Relaxed structures from a DFT study of the Σ29 (520)[001] symmetric tilt grain boundary in diamond-cubic Ge

They can include metastable forms and reference structures, such as a clean host or a free molecule. Learned potentials proposed many of the starting structures, and made any amorphous part.

One form of the boundary (Ge112), relaxed in r2SCAN:
112
Lattice="5.6767 0 0 -2.8383 15.2849 0 0 0 29.7451" pbc="T T T"
Ge 1.767 0.271 0.137
Ge 3.169 4.687 0.092
Ge 0.352 11.091 0.462
Ge -1.086 6.529 0.893
Ge 0.361 2.074 1.05
Ge 1.787 12.935 1.219
Ge 3.204 8.457 1.538
Ge 1.763 3.894 1.941
Ge 0.336 14.766 2.01
Ge -1.047 10.291 2.33
Ge 0.332 5.72 2.73
Ge 4.595 1.301 2.859
Ge 3.21 12.134 3.08
Ge 1.73 7.647 3.317
Ge 3.212 3.113 3.792
Ge -1.062 13.98 3.89
Ge 0.356 9.486 4.193
Ge 4.627 4.961 4.637
Ge 0.306 0.512 4.694
Ge 1.808 11.317 4.927
Ge 3.17 6.919 5.117
Ge 1.791 2.223 5.619
Ge 0.444 13.179 5.677
Ge -1.111 8.744 6.036
Ge 0.445 4.046 6.464
Ge 1.765 15.026 6.575
Ge 3.205 10.67 6.845
Ge 1.835 5.986 6.896
Ge -1.009 12.566 7.519
Ge 2.697 0.996 7.58
Ge -0.07 7.346 7.752
Ge -2.058 14.697 8.186
Ge 3.758 5.826 8.464
Ge -0.52 3.841 8.803
Ge 2.093 10.342 9.013
Ge 0.208 11.94 9.529
Ge 3.859 1.886 9.597
Ge 1.026 8.271 9.672
Ge 5.347 0.005 10.37
Ge 2.473 6.463 10.384
Ge -1.721 10.765 10.566
Ge 1 4.517 10.74
Ge 1.128 13.428 11.28
Ge 2.458 2.66 11.51
Ge -0.45 8.917 11.453
Ge 3.884 7.077 12.237
Ge 1.062 0.784 12.29
Ge 2.539 11.679 12.321
Ge -0.344 5.192 12.721
Ge 1.091 9.823 13.128
Ge -0.347 14.231 13.13
Ge 3.868 3.379 13.443
Ge 2.449 7.952 13.982
Ge -1.728 12.438 14.131
Ge 5.331 1.551 14.196
Ge 1.047 6.027 14.578
Ge -0.33 10.598 14.965
Ge 1.071 15.014 15.01
Ge 2.486 4.194 15.334
Ge 3.925 8.756 15.766
Ge 2.477 13.211 15.922
Ge 1.052 2.35 16.091
Ge -0.366 6.828 16.411
Ge 1.075 11.391 16.813
Ge 2.503 0.519 16.882
Ge 3.885 4.994 17.203
Ge 2.506 9.564 17.602
Ge -1.757 13.984 17.731
Ge -0.372 3.151 17.952
Ge 1.108 7.638 18.19
Ge -0.374 12.172 18.665
Ge 3.9 1.305 18.763
Ge 2.482 5.799 19.066
Ge -1.788 10.324 19.509
Ge 2.532 14.773 19.566
Ge 1.03 3.968 19.799
Ge -0.332 8.366 19.99
Ge 2.395 2.106 20.549
Ge 1.047 13.062 20.491
Ge 3.949 6.541 20.908
Ge 2.393 11.239 21.337
Ge 1.073 0.259 21.448
Ge -0.367 4.614 21.717
Ge 1.004 9.299 21.769
Ge 3.848 2.719 22.392
Ge 0.142 14.289 22.453
Ge 2.908 7.938 22.624
Ge 4.896 0.588 23.058
Ge -0.919 9.459 23.337
Ge 3.359 11.444 23.676
Ge 0.746 4.943 23.885
Ge 2.631 3.345 24.401
Ge 1.812 7.014 24.545
Ge -1.021 13.399 24.469
Ge -2.508 15.28 25.243
Ge 0.366 8.821 25.257
Ge 4.56 4.52 25.438
Ge 1.838 10.768 25.613
Ge 1.711 1.857 26.153
Ge 3.288 6.368 26.325
Ge 0.38 12.625 26.382
Ge -1.045 8.208 27.11
Ge 0.299 3.606 27.193
Ge 1.776 14.501 27.162
Ge 3.182 10.093 27.593
Ge 3.185 1.054 28.003
Ge 1.747 5.462 28.001
Ge -1.03 11.906 28.315
Ge 0.389 7.333 28.855
Ge 4.566 2.846 29.003
Ge -2.492 13.734 29.069
Ge 1.792 9.258 29.451

One form of the boundary (Ge116), relaxed in r2SCAN:
116
Lattice="5.6767 0 0 -2.8383 15.2849 0 0 0 30.7185" pbc="T T T"
Ge 3.66 4.498 0.008
Ge 2.316 0 0.376
Ge 0.821 10.787 0.744
Ge -0.621 6.318 0.862
Ge 0.862 1.818 1.129
Ge 2.265 12.654 1.471
Ge 3.672 8.184 1.702
Ge 2.232 3.719 1.847
Ge 0.854 14.485 2.283
Ge -0.578 10.002 2.595
Ge 0.77 5.535 2.699
Ge 5.171 1.011 3.02
Ge -1.983 11.858 3.331
Ge 2.155 7.391 3.459
Ge 3.74 2.91 3.589
Ge -0.547 13.674 4.181
Ge -0.671 4.776 4.547
Ge 0.838 9.221 4.467
Ge 0.875 0.233 4.961
Ge 2.336 11.08 5.224
Ge 3.478 6.614 5.307
Ge 2.378 2.13 5.397
Ge 0.895 12.858 6.066
Ge 0.922 3.915 6.199
Ge -0.781 8.395 6.178
Ge 2.289 14.696 6.888
Ge 2.014 5.838 7.157
Ge 3.713 10.308 7.154
Ge 3.757 1.377 7.252
Ge 0 2.735 8.056
Ge 0 7.104 8.056
Ge 0 11.685 8.056
Ge 1.92 1.377 8.859
Ge 3.662 5.838 8.954
Ge 1.963 10.308 8.957
Ge -2.289 14.696 9.223
Ge 4.754 3.915 9.912
Ge 0.781 8.395 9.933
Ge -0.895 12.858 10.045
Ge 3.299 2.13 10.714
Ge 2.199 6.614 10.804
Ge 3.34 11.08 10.887
Ge 4.802 0.233 11.15
Ge 0.671 4.776 11.564
Ge -0.838 9.221 11.644
Ge 0.547 13.674 11.93
Ge 1.937 2.91 12.522
Ge 3.521 7.391 12.652
Ge 1.983 11.858 12.78
Ge 0.506 1.011 13.091
Ge -0.77 5.535 13.412
Ge 0.578 10.002 13.516
Ge -0.854 14.485 13.828
Ge 3.444 3.719 14.264
Ge 2.005 8.184 14.409
Ge -2.265 12.654 14.64
Ge 4.814 1.818 14.982
Ge 0.621 6.318 15.249
Ge -0.821 10.787 15.367
Ge 3.36 0 15.735
Ge 2.017 4.498 16.103
Ge 3.46 8.967 16.222
Ge 1.976 13.467 16.488
Ge 0.573 2.631 16.831
Ge -0.834 7.101 17.061
Ge 0.606 11.566 17.206
Ge 1.984 0.8 17.643
Ge 3.416 5.283 17.954
Ge 2.068 9.75 18.058
Ge -2.332 14.274 18.379
Ge 4.822 3.427 18.69
Ge 0.683 7.894 18.818
Ge -0.902 12.374 18.949
Ge 3.385 1.611 19.54
Ge 2 6.064 19.826
Ge 3.509 10.508 19.906
Ge 1.964 15.052 20.321
Ge 0.502 4.205 20.583
Ge -0.64 8.671 20.666
Ge 0.46 13.155 20.756
Ge 1.943 2.427 21.426
Ge 3.619 6.89 21.538
Ge 1.916 11.37 21.558
Ge 0.549 0.589 22.248
Ge -0.875 4.977 22.513
Ge 0.824 9.447 22.516
Ge -0.919 13.908 22.611
Ge 2.838 3.6 23.415
Ge 2.838 8.181 23.415
Ge 2.838 12.55 23.415
Ge 0.919 13.908 24.219
Ge 0.875 4.977 24.317
Ge -0.824 9.447 24.313
Ge 5.128 0.589 24.582
Ge 2.058 6.89 25.292
Ge -1.916 11.37 25.271
Ge 3.733 2.427 25.404
Ge -0.46 13.155 26.073
Ge -0.502 4.205 26.246
Ge 0.64 8.671 26.163
Ge -1.964 15.052 26.509
Ge 2.167 10.508 26.923
Ge 3.676 6.064 27.003
Ge 2.291 1.611 27.29
Ge 0.902 12.374 27.881
Ge -0.683 7.894 28.012
Ge 0.855 3.427 28.14
Ge 2.332 14.274 28.451
Ge 3.609 9.75 28.772
Ge 2.261 5.283 28.875
Ge 3.692 0.8 29.187
Ge -0.606 11.566 29.624
Ge 0.834 7.101 29.768
Ge 5.104 2.631 29.999
Ge -1.976 13.467 30.341
Ge 2.217 8.967 30.608

One form of the boundary (Ge232), relaxed in r2SCAN:
232
Lattice="11.3533 0 0 2.8383 15.2849 0 0 0 30.7705" pbc="T T T"
Ge 0.466 0.652 0.096
Ge 6.131 0.652 0.075
Ge 4.73 11.48 0.18
Ge 10.417 11.473 0.241
Ge 8.987 6.968 0.639
Ge 3.309 6.969 0.651
Ge 10.393 2.508 0.88
Ge 4.717 2.467 0.981
Ge 6.142 13.295 1.075
Ge 11.888 13.274 1.103
Ge 1.832 8.78 1.388
Ge 7.516 8.781 1.379
Ge 6.13 4.354 1.641
Ge 11.806 4.345 1.685
Ge 10.492 15.143 1.818
Ge 4.758 15.142 1.911
Ge 3.273 10.665 1.97
Ge 8.919 10.682 2.009
Ge 4.714 6.155 2.542
Ge 10.394 6.176 2.539
Ge 8.993 1.727 2.72
Ge 3.294 1.671 2.847
Ge 7.555 12.513 2.92
Ge 13.341 12.513 2.944
Ge 6.153 7.986 3.326
Ge 11.804 8.032 3.336
Ge 7.504 3.568 3.489
Ge 1.823 3.539 3.571
Ge 9.07 14.342 3.591
Ge 4.65 9.89 3.785
Ge 10.336 9.967 3.82
Ge 3.425 14.355 3.795
Ge 3.266 5.314 4.413
Ge 8.986 5.286 4.399
Ge 10.517 0.94 4.495
Ge 4.9 0.841 4.557
Ge 6.023 11.699 4.688
Ge 11.81 11.754 4.676
Ge 1.885 7.142 5.227
Ge 7.623 7.13 5.222
Ge 6.073 2.828 5.37
Ge 10.508 13.676 5.437
Ge 11.843 2.736 5.5
Ge 3.283 9.079 5.614
Ge 8.989 9.091 5.633
Ge 4.893 13.643 5.689
Ge 8.933 0.401 6.227
Ge 4.169 4.109 6.387
Ge 9.884 4.075 6.388
Ge 7.05 10.415 6.449
Ge 12.755 10.463 6.475
Ge 7.058 14.795 6.479
Ge 7.909 2.547 6.98
Ge 5.164 8.975 7.201
Ge 10.861 9.028 7.233
Ge 2.281 2.641 7.31
Ge 9.107 13.482 7.385
Ge 6.571 7.021 7.561
Ge 12.22 7.038 7.581
Ge 3.466 13.55 7.742
Ge 8.062 11.515 8.313
Ge 12.921 15.155 8.265
Ge 3.502 0.754 8.378
Ge 5.273 5.093 8.375
Ge 10.838 5.172 8.41
Ge 2.397 11.486 8.393
Ge 3.854 9.683 9.098
Ge 9.509 9.719 9.112
Ge 6.728 3.221 9.152
Ge 10.849 14.056 9.165
Ge 0.959 3.395 9.254
Ge 5.125 14.164 9.385
Ge 2.371 7.758 9.513
Ge 8.012 7.805 9.508
Ge 10.943 1.435 10.017
Ge 5.208 1.466 10.031
Ge 12.163 12.192 10.082
Ge 6.579 12.309 10.053
Ge 3.828 5.911 10.281
Ge 9.434 5.958 10.306
Ge 5.237 10.445 10.905
Ge 10.896 10.343 10.969
Ge 9.461 14.932 10.969
Ge 2.383 4.106 11.141
Ge 8.046 4.074 11.082
Ge 3.728 14.957 11.159
Ge 6.666 8.546 11.469
Ge 12.36 8.472 11.492
Ge 8.078 13.073 11.811
Ge 13.65 13.083 11.843
Ge 9.463 2.223 11.854
Ge 3.804 2.251 11.918
Ge 5.204 6.723 12.2
Ge 10.87 6.686 12.224
Ge 3.742 11.241 12.646
Ge 9.445 11.223 12.707
Ge 8.043 0.437 12.801
Ge 2.41 0.44 12.881
Ge 0.964 4.872 13.019
Ge 6.628 4.878 12.981
Ge 2.373 9.335 13.368
Ge 8.048 9.325 13.362
Ge 6.647 13.844 13.634
Ge 10.881 3.006 13.72
Ge 12.256 13.864 13.673
Ge 5.196 3.036 13.778
Ge 3.83 7.515 14.118
Ge 9.505 7.512 14.127
Ge 5.216 12.009 14.436
Ge 10.877 12.027 14.522
Ge 6.611 1.216 14.634
Ge 0.92 1.216 14.655
Ge 2.383 5.698 14.886
Ge 8.05 5.687 14.86
Ge 6.621 10.133 15.193
Ge 12.3 10.145 15.228
Ge 8.061 14.633 15.46
Ge 13.726 14.633 15.481
Ge 3.774 3.812 15.626
Ge 9.462 3.804 15.566
Ge 5.205 8.317 16.024
Ge 10.883 8.316 16.036
Ge 3.799 12.776 16.266
Ge 9.474 12.818 16.366
Ge 2.304 2.011 16.489
Ge 8.05 1.99 16.46
Ge 6.676 6.504 16.764
Ge 12.36 6.505 16.774
Ge 8.062 10.93 17.026
Ge 2.385 10.939 17.07
Ge 3.7 0.142 17.203
Ge 9.434 0.143 17.297
Ge 5.272 4.603 17.395
Ge 10.918 4.62 17.355
Ge 3.798 9.109 17.924
Ge 9.477 9.13 17.927
Ge 5.199 13.558 18.106
Ge 10.898 13.613 18.232
Ge 0.851 2.772 18.329
Ge 6.637 2.772 18.305
Ge 2.387 7.253 18.721
Ge 8.038 7.298 18.711
Ge 6.687 11.717 18.875
Ge 5.121 0.943 18.976
Ge 12.369 11.746 18.956
Ge 10.766 0.93 19.18
Ge 3.855 5.317 19.205
Ge 9.541 5.395 19.17
Ge 5.206 9.999 19.784
Ge 10.925 9.97 19.798
Ge 3.674 14.345 19.88
Ge 9.292 14.444 19.942
Ge 2.382 3.531 20.061
Ge 8.169 3.586 20.073
Ge 12.306 8.143 20.613
Ge 6.569 8.155 20.608
Ge 3.684 1.609 20.823
Ge 8.119 12.457 20.755
Ge 2.348 12.549 20.885
Ge 5.202 6.193 21.019
Ge 10.909 6.206 20.999
Ge 9.298 1.642 21.074
Ge 5.258 14.884 21.612
Ge 7.141 4.87 21.834
Ge 4.308 11.21 21.773
Ge 10.023 11.176 21.772
Ge 7.133 0.49 21.864
Ge 1.437 4.822 21.861
Ge 6.283 12.738 22.366
Ge 3.331 6.257 22.618
Ge 9.027 6.309 22.586
Ge 11.911 12.644 22.695
Ge 5.084 1.803 22.77
Ge 7.621 8.264 22.946
Ge 1.972 8.247 22.967
Ge 10.726 1.735 23.127
Ge 1.271 0.13 23.65
Ge 6.13 3.77 23.698
Ge 11.795 3.799 23.778
Ge 3.354 10.113 23.795
Ge 8.919 10.191 23.761
Ge 10.69 14.531 23.763
Ge 3.343 1.229 24.55
Ge 4.683 5.566 24.497
Ge 10.337 5.601 24.483
Ge 7.463 12.064 24.537
Ge 13.233 11.889 24.64
Ge 9.066 1.121 24.771
Ge 6.18 7.48 24.893
Ge 11.821 7.527 24.899
Ge 7.612 2.976 25.438
Ge 3.249 13.85 25.403
Ge 8.983 13.819 25.417
Ge 2.029 3.093 25.468
Ge 4.758 9.327 25.691
Ge 10.364 9.373 25.666
Ge 8.955 4.84 26.29
Ge 4.731 0.353 26.354
Ge 3.295 4.941 26.354
Ge 10.464 0.328 26.544
Ge 6.146 11.211 26.468
Ge 11.808 11.179 26.526
Ge 7.526 6.738 26.855
Ge 1.832 6.813 26.877
Ge 0.542 2.202 27.229
Ge 6.114 2.212 27.197
Ge 4.728 13.062 27.24
Ge 10.388 13.034 27.303
Ge 3.321 8.599 27.609
Ge 8.988 8.562 27.586
Ge 10.45 4.044 28.031
Ge 4.746 4.062 28.092
Ge 6.149 14.848 28.186
Ge 11.781 14.845 28.266
Ge 7.564 10.407 28.366
Ge 13.228 10.413 28.404
Ge 6.144 5.96 28.747
Ge 11.818 5.95 28.754
Ge 7.545 1.441 29.019
Ge 1.935 1.421 29.058
Ge 3.311 12.279 29.106
Ge 8.995 12.249 29.164
Ge 4.687 7.773 29.513
Ge 10.361 7.77 29.504
Ge 8.976 3.276 29.822
Ge 3.315 3.258 29.908
Ge 7.581 14.069 30.019
Ge 13.271 14.069 30.041
Ge 6.142 9.598 30.245
Ge 11.809 9.587 30.271
Ge 1.891 5.14 30.613
Ge 7.571 5.152 30.579

One form of the boundary (Ge116), relaxed in r2SCAN:
116
Lattice="5.6767 0 0 -2.8383 15.2849 0 0 0 30.9433" pbc="T T T"
Ge 4.04 1.856 0.101
Ge 2.585 12.649 0.36
Ge 1.12 8.183 0.607
Ge 2.613 3.695 0.882
Ge -1.677 14.485 1.16
Ge -0.262 10.018 1.466
Ge 3.997 5.541 1.745
Ge 5.445 1.056 1.965
Ge 1.172 11.874 2.248
Ge 2.511 7.404 2.434
Ge 1.237 2.856 2.726
Ge -0.233 13.767 2.98
Ge 3.962 9.185 3.292
Ge -0.175 4.657 3.513
Ge 3.993 0.323 3.828
Ge 2.622 11.078 4.097
Ge 1.161 6.554 4.297
Ge 2.584 2.183 4.684
Ge -1.612 12.96 4.799
Ge -0.77 7.829 5.13
Ge 4.089 4.048 5.42
Ge 2.563 14.743 5.642
Ge 3.076 6.26 5.842
Ge 1.653 10.717 6.328
Ge 1.037 1.345 6.443
Ge -0.2 12.354 6.706
Ge -0.088 9.122 7.043
Ge -0.299 3.204 7.362
Ge 1.108 14.181 7.573
Ge -1.839 10.771 7.7
Ge 2.554 6.402 8.235
Ge 2.415 0.637 8.32
Ge 1.569 4.226 8.706
Ge 3.514 2.681 9.01
Ge 0.709 7.931 8.978
Ge 2.15 13.396 9.645
Ge -1.178 6.575 9.82
Ge 3.108 11.146 10.009
Ge -1.634 14.984 10.249
Ge 0.227 4.726 10.676
Ge 1.711 9.256 10.802
Ge 0.245 13.68 11.192
Ge 4.47 2.874 11.306
Ge 3.164 7.463 11.68
Ge -1.086 11.762 11.891
Ge 0.197 1.012 12.096
Ge 1.694 5.605 12.419
Ge 0.305 9.946 12.699
Ge 1.617 14.512 13.021
Ge 3.065 3.695 13.168
Ge -1.114 8.158 13.542
Ge 3.095 12.644 13.688
Ge 1.647 1.838 13.948
Ge 0.273 6.297 14.286
Ge 1.703 10.8 14.531
Ge 3.056 0.013 14.837
Ge 4.501 4.462 15.052
Ge 3.127 8.969 15.348
Ge -1.201 13.429 15.573
Ge 0.253 2.636 15.831
Ge 1.718 7.102 16.079
Ge 0.225 11.59 16.353
Ge 4.516 0.8 16.632
Ge 3.101 5.267 16.938
Ge -1.159 9.744 17.217
Ge -2.607 14.228 17.437
Ge 1.667 3.411 17.72
Ge 0.327 7.881 17.906
Ge 1.601 12.429 18.198
Ge 3.071 1.518 18.452
Ge -1.124 6.099 18.764
Ge 3.013 10.628 18.985
Ge -1.154 14.961 19.3
Ge 0.216 4.207 19.569
Ge 1.677 8.731 19.769
Ge 0.255 13.102 20.155
Ge 4.45 2.324 20.271
Ge 3.608 7.456 20.602
Ge -1.25 11.237 20.891
Ge 0.276 0.542 21.113
Ge -0.238 9.025 21.314
Ge 1.185 4.568 21.799
Ge 1.801 13.94 21.915
Ge 3.038 2.931 22.177
Ge 2.926 6.163 22.514
Ge 3.137 12.081 22.833
Ge 1.73 1.104 23.045
Ge 4.678 4.514 23.171
Ge 0.285 8.882 23.706
Ge 0.423 14.648 23.791
Ge 1.269 11.059 24.177
Ge 2.129 7.354 24.45
Ge -0.676 12.604 24.482
Ge 0.688 1.889 25.116
Ge 4.017 8.709 25.292
Ge -0.269 4.139 25.481
Ge 4.472 0.301 25.72
Ge 2.612 10.559 26.147
Ge 1.127 6.028 26.274
Ge 2.593 1.605 26.664
Ge -1.631 12.411 26.777
Ge -0.326 7.822 27.151
Ge 3.924 3.523 27.363
Ge 2.641 14.273 27.568
Ge 1.144 9.68 27.891
Ge 2.533 5.339 28.171
Ge 1.221 0.773 28.492
Ge -0.227 11.59 28.64
Ge 3.952 7.127 29.013
Ge -0.257 2.641 29.159
Ge 1.191 13.446 29.419
Ge 2.565 8.988 29.757
Ge 1.136 4.485 30.003
Ge -0.218 15.272 30.309
Ge -1.662 10.823 30.524
Ge -0.289 6.316 30.82

The cleaved cell (Ge112), relaxed in r2SCAN with forces of up to 0.14 eV/Å left:
112
Lattice="5.6767 0 0 -2.8383 15.2849 0 0 0 42.7451" pbc="T T F"
Ge 0.281 12.335 6.848
Ge 2.022 10.486 7.221
Ge 4.475 2.656 7.423
Ge 2.493 5.909 7.462
Ge 1.391 8.114 7.62
Ge -1.435 10.929 8.042
Ge 0.782 4.197 8.444
Ge 5.001 0.539 8.565
Ge -0.511 8.842 8.94
Ge 1.146 13.535 8.924
Ge 2.629 2.684 9.322
Ge 3.657 6.999 9.553
Ge 2.556 11.686 9.844
Ge 1.188 0.836 10.119
Ge -0.384 5.228 10.359
Ge 1.059 9.795 10.688
Ge -0.329 14.191 10.843
Ge 3.878 3.464 11.269
Ge 2.457 7.929 11.485
Ge -1.725 12.362 11.751
Ge 5.363 1.624 11.965
Ge 0.994 6.088 12.204
Ge -0.314 10.564 12.588
Ge 1.091 15.031 12.687
Ge 2.427 4.255 13.061
Ge 3.907 8.731 13.332
Ge 2.486 13.197 13.548
Ge 1.054 2.384 13.855
Ge -0.378 6.848 14.066
Ge 1.071 11.39 14.445
Ge 2.521 0.53 14.566
Ge 3.859 5.036 14.896
Ge 2.513 9.566 15.2
Ge -1.752 13.979 15.368
Ge -0.4 3.184 15.666
Ge 1.097 7.666 15.838
Ge -0.369 12.175 16.308
Ge 3.896 1.317 16.449
Ge 2.471 5.84 16.752
Ge -1.796 10.33 17.132
Ge 2.538 14.779 17.215
Ge 1.023 4 17.492
Ge -0.333 8.389 17.643
Ge 1.041 13.078 18.143
Ge 2.385 2.124 18.227
Ge 3.946 6.573 18.58
Ge 2.397 11.26 18.977
Ge 1.065 0.268 19.108
Ge -0.375 4.639 19.4
Ge 1.002 9.33 19.417
Ge 3.838 2.741 20.066
Ge 0.136 14.305 20.112
Ge 2.909 7.979 20.28
Ge 4.889 0.609 20.722
Ge -0.916 9.498 20.988
Ge 3.357 11.474 21.332
Ge 0.742 4.972 21.557
Ge 2.628 3.369 22.077
Ge -1.022 13.42 22.139
Ge 1.811 7.046 22.192
Ge 0.319 0.013 22.908
Ge 0.365 8.853 22.907
Ge 4.556 4.544 23.106
Ge 1.843 10.791 23.283
Ge 1.703 1.871 23.818
Ge 3.287 6.402 23.971
Ge 0.375 12.637 24.057
Ge -1.047 8.241 24.756
Ge 1.777 14.509 24.836
Ge 0.296 3.621 24.852
Ge 3.177 10.116 25.277
Ge 1.742 5.491 25.634
Ge 3.173 1.064 25.665
Ge -1.019 11.912 26.009
Ge 0.39 7.364 26.49
Ge 4.556 2.859 26.649
Ge -2.496 13.733 26.747
Ge 1.795 9.268 27.146
Ge 1.761 0.272 27.549
Ge 3.164 4.717 27.456
Ge 0.349 11.09 27.921
Ge -1.09 6.565 28.258
Ge 0.337 2.076 28.439
Ge 1.813 12.919 28.661
Ge 3.209 8.47 28.989
Ge 1.743 3.912 29.269
Ge 0.344 14.75 29.404
Ge -1.044 10.298 29.814
Ge 0.335 5.759 30.063
Ge 4.582 1.288 30.255
Ge 3.196 12.13 30.572
Ge 1.719 7.656 30.766
Ge 3.164 3.137 31.108
Ge -1 13.965 31.317
Ge 0.363 9.47 31.69
Ge 4.581 4.993 31.886
Ge 0.327 0.498 32.062
Ge 1.875 11.263 32.481
Ge 3.139 6.88 32.586
Ge 1.81 2.227 32.948
Ge 0.485 13.16 33.184
Ge -1.142 8.732 33.554
Ge 0.204 4.102 33.8
Ge 1.947 14.987 34.009
Ge 1.926 5.838 34.467
Ge 3.002 10.562 34.63
Ge -1.452 12.777 34.641
Ge 2.946 1.221 34.883
Ge -0.157 6.962 35.026
Ge 3.999 5.066 35.654
Ge -1.857 14.895 35.841
Ge 4.812 2.736 35.897

The cleaved cell (Ge112), relaxed in r2SCAN with forces of up to 0.17 eV/Å left:
112
Lattice="5.6767 0 0 -2.8383 15.2849 0 0 0 42.7451" pbc="T T F"
Ge 1.972 1.671 6.543
Ge -0.976 5.744 6.801
Ge 0.02 3.415 7.522
Ge 0.802 7.584 7.737
Ge 1.305 10.073 7.698
Ge -1.371 14.797 7.661
Ge -0.443 12.436 8.151
Ge 3.872 1.862 8.302
Ge 2.796 6.196 8.5
Ge 3.553 10.697 8.87
Ge 2.359 15.191 9.143
Ge 1.23 4.439 9.408
Ge -0.336 9.054 9.665
Ge 0.952 13.359 10.016
Ge 2.6 2.582 10.269
Ge 3.953 7.124 10.474
Ge 2.437 11.596 10.87
Ge 1.028 0.798 10.981
Ge -0.269 5.269 11.213
Ge 1.025 9.77 11.637
Ge -0.425 14.249 11.843
Ge 3.964 3.451 12.097
Ge 2.499 7.917 12.346
Ge -1.793 12.393 12.671
Ge 5.347 1.588 12.882
Ge 1.085 6.051 13.099
Ge -0.374 10.555 13.487
Ge 1.058 15.039 13.649
Ge 2.505 4.227 13.927
Ge 3.883 8.721 14.241
Ge 2.449 13.188 14.487
Ge 1.093 2.372 14.728
Ge -0.346 6.846 14.931
Ge 1.035 11.37 15.345
Ge 2.504 0.523 15.521
Ge 3.904 5.024 15.779
Ge 2.49 9.549 16.108
Ge -1.773 13.969 16.296
Ge -0.369 3.172 16.553
Ge 1.094 7.647 16.739
Ge -0.386 12.157 17.218
Ge 3.913 1.317 17.368
Ge 2.486 5.821 17.633
Ge -1.81 10.313 18.035
Ge 2.531 14.768 18.139
Ge 1.038 3.987 18.39
Ge -0.345 8.365 18.538
Ge 1.034 13.059 19.048
Ge 2.394 2.12 19.142
Ge 3.948 6.548 19.48
Ge 2.385 11.237 19.88
Ge 1.072 0.261 20.015
Ge -0.366 4.62 20.308
Ge 0.992 9.304 20.315
Ge 3.846 2.726 20.983
Ge 0.136 14.29 21.013
Ge 2.898 7.948 21.18
Ge 4.894 0.594 21.628
Ge -0.927 9.471 21.884
Ge 3.355 11.454 22.226
Ge 0.746 4.937 22.476
Ge 2.638 3.345 23
Ge -1.027 13.408 23.032
Ge 1.807 7.016 23.1
Ge 0.32 0.004 23.815
Ge 0.362 8.83 23.8
Ge 4.567 4.509 24.041
Ge 1.835 10.774 24.167
Ge 1.713 1.85 24.74
Ge 3.289 6.373 24.878
Ge 0.382 12.636 24.934
Ge -1.054 8.222 25.646
Ge 1.773 14.51 25.737
Ge 0.309 3.588 25.8
Ge 3.177 10.108 26.153
Ge 3.169 1.052 26.599
Ge 1.764 5.46 26.562
Ge -1.031 11.925 26.857
Ge 0.399 7.342 27.368
Ge 4.576 2.815 27.615
Ge -2.484 13.748 27.636
Ge 1.771 9.264 28.005
Ge 3.195 4.686 28.394
Ge 1.769 0.269 28.5
Ge 0.339 11.116 28.745
Ge -1.059 6.559 29.155
Ge 0.325 2.039 29.456
Ge 1.795 12.938 29.511
Ge 3.217 8.465 29.821
Ge 1.779 3.869 30.22
Ge 0.375 14.761 30.346
Ge -1.085 10.335 30.591
Ge 0.397 5.742 30.958
Ge 4.615 1.229 31.352
Ge 3.201 12.208 31.397
Ge 1.817 7.63 31.665
Ge 3.101 3.068 32.139
Ge -1.047 14.036 32.208
Ge 0.378 9.484 32.351
Ge 4.606 4.914 32.779
Ge 1.725 11.33 33.181
Ge 0.325 0.459 33.259
Ge 3.402 6.917 33.492
Ge 0.268 13.104 34.111
Ge 2.014 2.128 34.277
Ge 0.762 4.284 34.265
Ge -0.882 8.784 34.324
Ge 1.516 6.531 34.983
Ge 2.855 10.171 35.146
Ge -2.008 12.512 35.128
Ge 2.079 14.515 35.255
Ge 0.906 8.59 36.202
